Relaxed structures from a DFT study of a free-standing 0.88 nm thick (100) film of CoSi (P213); 16 atomic layers, both faces Co/Si-terminated and cut 0.87 Å above the next Co/Si layer

They can include metastable forms, forms that only their symmetry keeps from distorting, and reference structures, such as a clean host or a free molecule. Many lattices were held, and may come from another functional.

A film (8 Co and 8 Si atoms), relaxed in PBEsol:
16
Lattice="4.3833 0 0 0 4.3833 0 0 0 22.5" pbc="T T F"
Si 0.713 1.593 7.607
Co 1.511 3.775 7.646
Si 3.696 3.718 8.244
Co 2.864 1.558 8.435
Co 0.627 0.657 9.73
Si 1.504 2.885 9.747
Si 2.871 0.679 10.549
Co 3.746 2.836 10.597
Co 1.555 3.739 11.903
Si 0.679 1.512 11.951
Co 2.819 1.535 12.77
Si 3.695 3.69 12.753
Co 0.673 0.633 14.065
Si 1.505 2.857 14.256
Si 2.905 0.598 14.893
Co 3.703 2.8 14.854

A film (8 Co and 8 Si atoms), relaxed in r2SCAN:
16
Lattice="4.3833 0 0 0 4.3833 0 0 0 22.5" pbc="T T F"
Si 0.707 1.597 7.613
Co 1.513 3.779 7.645
Si 3.699 3.718 8.241
Co 2.863 1.56 8.437
Co 0.629 0.654 9.728
Si 1.503 2.883 9.745
Si 2.872 0.676 10.551
Co 3.747 2.833 10.597
Si 0.68 1.516 11.949
Co 1.555 3.742 11.903
Co 2.821 1.538 12.772
Si 3.695 3.692 12.755
Co 0.671 0.631 14.063
Si 1.507 2.857 14.259
Si 2.899 0.595 14.887
Co 3.704 2.796 14.855

A film (8 Co and 8 Si atoms, net moment 0.7 μB), relaxed in r2SCAN:
16
Lattice="4.3833 0 0 0 4.3833 0 0 0 22.5" pbc="T T F"
Si 0.728 1.572 7.547
Co 1.544 3.785 7.578
Si 3.737 3.742 8.15
Co 2.873 1.594 8.439
Co 0.588 0.639 9.733
Si 1.479 2.877 9.715
Si 2.846 0.683 10.535
Co 3.739 2.824 10.625
Co 1.547 3.751 11.875
Si 0.654 1.509 11.965
Co 2.779 1.553 12.767
Si 3.671 3.698 12.785
Co 0.682 0.598 14.061
Si 1.545 2.833 14.35
Co 3.735 2.79 14.922
Si 2.92 0.62 14.953
